Relaxed structures from a DFT study of HF adsorbed on AlN(10-10), with one OH on each top Al and one H on each top N

They can include metastable forms and reference structures, such as a clean host or a free molecule. Learned potentials proposed many of the starting structures, and made any amorphous part.

A slab (Al48FH25N48O12), relaxed in r2SCAN+rVV10 with the first 66 atoms held:
134
Lattice="10.556 0 0 -4.6852 8.7729 0 0 0 30" pbc="T T F"
H 3.759 1.331 5
H 6.495 2.793 5.001
H -1.322 4.256 5
H 1.415 5.717 5.001
H 4.154 7.18 5
H -3.665 8.642 5.001
O 1.744 0.235 5.521
O 4.482 1.697 5.521
O 7.219 3.159 5.521
O -0.599 4.622 5.521
O 2.139 6.083 5.521
O 4.877 7.546 5.521
H 8.129 1.276 6.295
H 0.311 2.738 6.295
H 3.049 4.2 6.295
H 5.787 5.662 6.295
H -2.032 7.125 6.295
H 0.706 8.587 6.295
Al 1.382 0.71 7.15
N 8.305 0.917 7.241
Al 4.12 2.172 7.15
N 0.487 2.38 7.241
Al 6.857 3.634 7.15
N 3.225 3.842 7.241
Al -0.961 5.096 7.15
N 5.963 5.304 7.241
Al 1.777 6.558 7.15
N -1.856 6.766 7.241
Al 4.515 8.021 7.15
N 0.882 8.228 7.241
Al 6.636 0.75 8.088
N 3.014 0.944 8.072
Al -1.182 2.212 8.088
N 5.751 2.406 8.072
Al 1.556 3.675 8.088
N 8.489 3.868 8.072
Al 4.293 5.137 8.088
N 0.671 5.33 8.072
Al -3.525 6.599 8.088
N 3.409 6.792 8.072
Al -0.787 8.061 8.088
N -4.409 8.254 8.072
N 6.924 0.212 9.869
Al 2.738 1.462 9.861
N -0.894 1.675 9.868
Al 5.475 2.924 9.861
N 1.844 3.137 9.868
Al -2.343 4.386 9.861
N 4.582 4.599 9.869
Al 0.395 5.848 9.861
N -3.237 6.061 9.869
Al 3.133 7.31 9.861
N -0.499 7.523 9.869
Al -4.685 8.772 9.861
Al 5.278 0.001 10.768
N 1.645 0.212 10.762
Al 8.015 1.463 10.768
N 4.383 1.675 10.762
Al 0.197 2.925 10.768
N 7.121 3.137 10.762
Al 2.935 4.387 10.768
N -0.697 4.599 10.762
Al 5.673 5.849 10.768
N 2.041 6.061 10.762
Al -2.145 7.311 10.768
N 4.778 7.523 10.762
Al 1.37 0.732 12.553
N 8.295 0.944 12.554
Al 4.104 2.193 12.553
N 0.477 2.407 12.557
Al 6.844 3.657 12.552
N 3.21 3.867 12.557
Al -0.974 5.119 12.553
N 5.95 5.33 12.554
Al 1.763 6.58 12.553
N -1.865 6.794 12.56
Al 4.503 8.043 12.551
N 0.867 8.254 12.56
Al 6.649 0.734 13.448
N 3.41 6.791 13.449
N 3.015 0.942 13.457
Al -1.169 2.193 13.457
N 5.752 2.406 13.45
Al 1.565 3.656 13.461
N -2.064 3.866 13.45
Al 4.304 5.117 13.454
N 0.671 5.333 13.459
Al 7.041 6.58 13.454
Al -0.777 8.041 13.469
N -4.409 8.256 13.452
Al -0.007 0.021 15.235
N 6.934 0.215 15.23
Al 2.724 1.484 15.238
N -0.892 1.677 15.245
Al 5.463 2.949 15.23
N 1.839 3.14 15.249
Al -2.353 4.408 15.23
N 4.577 4.601 15.239
Al 0.384 5.867 15.242
N 7.317 6.058 15.231
Al 3.129 7.33 15.226
N -0.497 7.526 15.274
N 1.661 0.188 16.083
N 4.397 1.653 16.076
N 7.136 3.111 16.074
N -0.686 4.577 16.087
N 2.057 6.044 16.083
N 4.796 7.497 16.076
Al 0.619 8.771 16.142
Al 8.029 1.446 16.154
Al 0.206 2.904 16.176
Al 2.947 4.364 16.168
Al 5.685 5.821 16.164
Al -2.155 7.281 16.179
H 1.475 0.531 17.034
H 4.194 1.98 17.029
H 6.931 3.459 17.019
H -0.888 4.918 17.035
H 1.884 6.36 17.042
H 4.603 7.832 17.026
O 8.182 0.857 17.785
O 0.363 2.316 17.797
O 3.124 3.805 17.793
O 5.867 5.238 17.785
O -2.056 6.648 17.787
O 0.979 8.369 17.819
H 1.815 8.749 18.147
H 8.871 1.242 18.338
H 1.07 2.669 18.348
H 3.833 4.174 18.331
H 6.606 5.627 18.27
H -1.768 7.255 18.482
H -0.17 8.707 18.633
F 3.62 0.156 19.002

A slab (Al48FH25N48O12), relaxed in r2SCAN+rVV10 with the first 66 atoms held:
134
Lattice="10.556 0 0 -4.6852 8.7729 0 0 0 30" pbc="T T F"
H 3.759 1.331 5
H 6.495 2.793 5.001
H -1.322 4.256 5
H 1.415 5.717 5.001
H 4.154 7.18 5
H -3.665 8.642 5.001
O 1.744 0.235 5.521
O 4.482 1.697 5.521
O 7.219 3.159 5.521
O -0.599 4.622 5.521
O 2.139 6.083 5.521
O 4.877 7.546 5.521
H 8.129 1.276 6.295
H 0.311 2.738 6.295
H 3.049 4.2 6.295
H 5.787 5.662 6.295
H -2.032 7.125 6.295
H 0.706 8.587 6.295
Al 1.382 0.71 7.15
N 8.305 0.917 7.241
Al 4.12 2.172 7.15
N 0.487 2.38 7.241
Al 6.857 3.634 7.15
N 3.225 3.842 7.241
Al -0.961 5.096 7.15
N 5.963 5.304 7.241
Al 1.777 6.558 7.15
N -1.856 6.766 7.241
Al 4.515 8.021 7.15
N 0.882 8.228 7.241
Al 6.636 0.75 8.088
N 3.014 0.944 8.072
Al -1.182 2.212 8.088
N 5.751 2.406 8.072
Al 1.556 3.675 8.088
N 8.489 3.868 8.072
Al 4.293 5.137 8.088
N 0.671 5.33 8.072
Al -3.525 6.599 8.088
N 3.409 6.792 8.072
Al -0.787 8.061 8.088
N -4.409 8.254 8.072
N 6.924 0.212 9.869
Al 2.738 1.462 9.861
N -0.894 1.675 9.868
Al 5.475 2.924 9.861
N 1.844 3.137 9.868
Al -2.343 4.386 9.861
N 4.582 4.599 9.869
Al 0.395 5.848 9.861
N -3.237 6.061 9.869
Al 3.133 7.31 9.861
N -0.499 7.523 9.869
Al -4.685 8.772 9.861
Al 5.278 0.001 10.768
N 1.645 0.212 10.762
Al 8.015 1.463 10.768
N 4.383 1.675 10.762
Al 0.197 2.925 10.768
N 7.121 3.137 10.762
Al 2.935 4.387 10.768
N -0.697 4.599 10.762
Al 5.673 5.849 10.768
N 2.041 6.061 10.762
Al -2.145 7.311 10.768
N 4.778 7.523 10.762
Al 1.367 0.731 12.553
N 8.296 0.945 12.561
Al 4.106 2.194 12.551
N 0.471 2.404 12.562
Al 6.845 3.655 12.552
N 3.214 3.868 12.554
Al -0.975 5.115 12.552
N 5.951 5.33 12.557
Al 1.765 6.581 12.551
N -1.87 6.79 12.556
Al 4.501 8.042 12.554
N 0.87 8.254 12.552
N 5.751 2.406 13.448
Al 1.569 3.656 13.449
N 0.674 5.328 13.446
Al 6.645 0.732 13.453
N 3.014 0.944 13.451
Al 9.386 2.187 13.475
N 8.492 3.861 13.455
Al 4.305 5.118 13.456
Al 7.04 6.581 13.459
N 3.411 6.792 13.454
Al -0.776 8.042 13.451
N -4.41 8.258 13.459
Al -0.004 0.013 15.247
N 6.918 0.214 15.23
Al 2.73 1.48 15.232
Al 5.466 2.942 15.229
N 1.849 3.139 15.233
Al 8.198 4.404 15.232
N 4.581 4.596 15.242
Al 0.387 5.873 15.222
N 7.315 6.056 15.243
Al 3.122 7.338 15.235
N -0.497 7.522 15.23
N -0.889 1.673 15.29
N 1.673 0.178 16.075
N 4.4 1.648 16.076
N 7.133 3.111 16.076
N -0.685 4.581 16.07
N 2.055 6.037 16.074
N 4.793 7.495 16.082
Al 8.004 1.431 16.188
Al 0.219 2.931 16.151
Al 2.948 4.371 16.153
Al 5.682 5.821 16.169
Al -2.126 7.275 16.156
Al 0.601 8.744 16.16
H 4.21 1.98 17.027
H 6.935 3.45 17.026
H -0.881 4.935 17.014
H 1.847 6.384 17.018
H 4.636 7.812 17.044
H 1.494 0.416 17.055
O 8.016 0.875 17.817
O 0.581 2.566 17.836
O 3.089 3.788 17.788
O 5.83 5.236 17.792
O -1.92 6.7 17.774
O 0.78 8.169 17.783
H 1.414 2.958 18.163
H 3.775 4.178 18.341
H -1.236 7.114 18.311
H 1.508 8.578 18.27
H 8.792 0.807 18.384
H 0.286 1.36 18.401
H 6.474 5.662 18.368
F 0.041 0.404 18.662
